Relaxed structures: Fm-3m AgBr(100) on P21/c Ca3WO6(001)

2 cells of AgBr(100) on 1 of Ca3WO6(001), with [010] along [100]; the film is strained by +1.2% and −3.9% in the plane and +1.8% along its normal. The learned potential PET-MAD placed the film on the substrate, for up to three pairs of terminations. DFT then relaxed up to 6 Å on each side of the interface, with the rest of the substrate held and the rest of the film rigid, and the same atoms of each slab alone.

The interface (16 Ag, 16 Br, 15 Ca, 30 O and 5 W atoms), relaxed in r2SCAN+rVV10:
82
Lattice="5.5181 0 0 0 5.8114 0 0 0 56" pbc="T T F"
O 0.948 4.418 7.055
O 1.636 1.131 7.585
Ca 2.792 3.073 7.624
W 0.288 5.799 8.023
O 4.601 1.487 8.218
O 4.194 4.713 8.33
Ca 3.065 0.414 9.685
Ca 5.452 3.156 9.744
O 0.895 5.412 9.694
O 2.243 2.666 9.929
O 3.798 4.499 11.224
O 4.402 1.844 11.304
W 2.839 2.919 11.739
Ca 0.091 5.791 11.813
O 1.284 3.922 12.16
O 1.936 1.302 12.322
O 3.485 3.217 13.551
Ca 0.178 2.558 13.7
Ca 2.752 5.464 13.796
O 4.964 0.311 13.945
O 0.994 4.208 15.173
O 1.647 1.016 15.335
W 0.073 0 15.74
Ca 2.833 2.906 15.74
O 4.019 4.796 16.144
O 4.671 1.604 16.306
O 0.702 5.5 17.535
Ca 2.913 0.348 17.683
Ca 5.487 3.253 17.78
O 2.18 2.595 17.928
O 3.729 4.51 19.157
O 4.381 1.89 19.319
Ca 0.049 0 19.723
W 2.808 2.906 19.723
O 1.235 3.922 20.127
O 1.887 1.302 20.29
O 3.445 3.228 21.506
Ca 0.125 2.554 21.661
Ca 2.698 5.465 21.768
O 4.913 0.306 21.901
O 0.883 4.169 23.213
O 1.587 0.981 23.325
W 5.489 0.006 23.716
Ca 2.806 2.921 23.692
O 3.881 4.861 24.062
O 4.63 1.638 24.234
Ca 2.689 0.443 25.503
O 0.515 5.514 25.538
Ca 0.141 3.226 25.553
O 2.204 2.585 25.781
Ag 2.707 2.945 27.914
Ag 0.124 0.033 28.046
Br 5.404 2.861 28.424
Br 2.882 5.739 28.359
Br 2.724 2.892 31.185
Br 0.025 5.798 31.158
Ag 5.483 2.901 31.303
Ag 2.783 5.809 31.283
Ag 2.744 2.889 34.133
Br 5.503 2.889 34.133
Br 2.744 5.794 34.133
Ag 5.503 5.794 34.133
Br 2.744 2.889 37.054
Ag 5.503 2.889 37.054
Ag 2.744 5.794 37.054
Br 5.503 5.794 37.054
Ag 2.744 2.889 39.974
Br 5.503 2.889 39.974
Br 2.744 5.794 39.974
Ag 5.503 5.794 39.974
Br 2.744 2.889 42.895
Ag 5.503 2.889 42.895
Ag 2.744 5.794 42.895
Br 5.503 5.794 42.895
Br 5.505 2.891 45.752
Br 2.747 5.796 45.752
Ag 2.744 2.888 46.05
Ag 5.503 5.794 46.05
Ag 5.507 2.895 48.547
Ag 2.748 5.801 48.547
Br 2.748 2.898 48.922
Br 5.508 5.804 48.922

The strained slab of Fm-3m AgBr(100) alone (16 Ag and 16 Br atoms), relaxed in r2SCAN+rVV10:
32
Lattice="5.5181 0 0 0 5.8114 0 0 0 34.56" pbc="T T F"
Br 2.646 0.542 6.923
Br 5.403 3.446 6.909
Ag 5.399 0.694 7.364
Ag 2.637 3.607 7.378
Ag 5.481 2.813 9.744
Ag 2.719 5.722 9.771
Br 5.476 5.751 10.049
Br 2.719 2.846 10.054
Ag 2.699 2.898 12.915
Br 5.458 2.898 12.915
Br 2.699 5.804 12.915
Ag 5.458 5.804 12.915
Br 2.699 2.898 15.835
Ag 5.458 2.898 15.835
Ag 2.699 5.804 15.835
Br 5.458 5.804 15.835
Ag 2.699 2.898 18.756
Br 5.458 2.898 18.756
Br 2.699 5.804 18.756
Ag 5.458 5.804 18.756
Br 2.699 2.898 21.677
Ag 5.458 2.898 21.677
Ag 2.699 5.804 21.677
Br 5.458 5.804 21.677
Br 5.461 2.9 24.533
Br 2.702 5.806 24.533
Ag 2.7 2.898 24.832
Ag 5.459 5.804 24.832
Ag 5.462 2.905 27.328
Ag 2.703 5.81 27.328
Br 5.463 0.002 27.703
Br 2.704 2.908 27.703

The interface (16 Ag, 16 Br, 15 Ca, 30 O and 5 W atoms), relaxed in r2SCAN+rVV10:
82
Lattice="5.5181 0 0 0 5.8114 0 0 0 56" pbc="T T F"
O 0.672 5.48 7.244
Ca 2.68 0.311 7.585
O 2.389 2.595 7.566
Ca 0.253 3.37 7.609
O 3.769 4.553 8.86
O 4.558 1.985 9.043
Ca 0.073 0.022 9.372
W 2.929 2.909 9.366
O 1.299 3.881 9.749
O 2.031 1.234 9.849
O 3.476 3.202 11.195
Ca 0.183 2.562 11.32
Ca 2.757 5.456 11.419
O 4.964 0.319 11.579
O 0.994 4.208 12.796
O 1.647 1.016 12.959
W 0.073 0 13.363
Ca 2.833 2.906 13.363
O 4.019 4.796 13.767
O 4.671 1.604 13.929
O 0.702 5.5 15.158
Ca 2.913 0.348 15.306
Ca 5.487 3.253 15.403
O 2.18 2.595 15.551
O 3.729 4.51 16.78
O 4.381 1.89 16.942
Ca 0.049 0 17.346
W 2.808 2.906 17.346
O 1.235 3.922 17.75
O 1.887 1.302 17.913
O 3.436 3.217 19.141
Ca 0.129 2.558 19.29
Ca 2.703 5.464 19.386
O 4.915 0.311 19.535
O 0.945 4.208 20.763
O 1.596 1.004 20.915
W 0.032 0.004 21.346
Ca 2.791 2.884 21.262
O 3.984 4.76 21.765
O 4.604 1.595 21.874
O 0.634 5.542 23.156
Ca 2.9 0.281 23.328
O 2.035 2.577 23.382
Ca 5.344 3.292 23.393
O 4.227 1.833 24.785
O 3.71 4.402 24.789
W 2.61 2.87 25.082
Ca 0.024 0.082 25.445
O 1.116 3.844 25.576
O 1.964 1.276 25.799
Ag 2.779 0.408 27.846
Ag 0.384 3.234 27.875
Br 3.174 3.412 27.988
Br 0.003 0.442 28.313
Br 2.853 0.45 30.971
Br 0.199 3.336 30.97
Ag 2.961 3.359 30.996
Ag 0.088 0.421 31.144
Br 0.155 0.447 33.928
Ag 2.914 0.447 33.928
Ag 0.155 3.352 33.928
Br 2.914 3.352 33.928
Ag 0.155 0.447 36.849
Br 2.914 0.447 36.849
Br 0.155 3.352 36.849
Ag 2.914 3.352 36.849
Br 0.155 0.447 39.769
Ag 2.914 0.447 39.769
Ag 0.155 3.352 39.769
Br 2.914 3.352 39.769
Ag 0.155 0.447 42.69
Br 2.914 0.447 42.69
Br 0.155 3.352 42.69
Ag 2.914 3.352 42.69
Br 0.158 0.449 45.547
Br 2.917 3.355 45.547
Ag 2.915 0.447 45.845
Ag 0.156 3.352 45.845
Ag 0.16 0.453 48.341
Ag 2.918 3.359 48.341
Br 2.92 0.457 48.717
Br 0.16 3.362 48.717
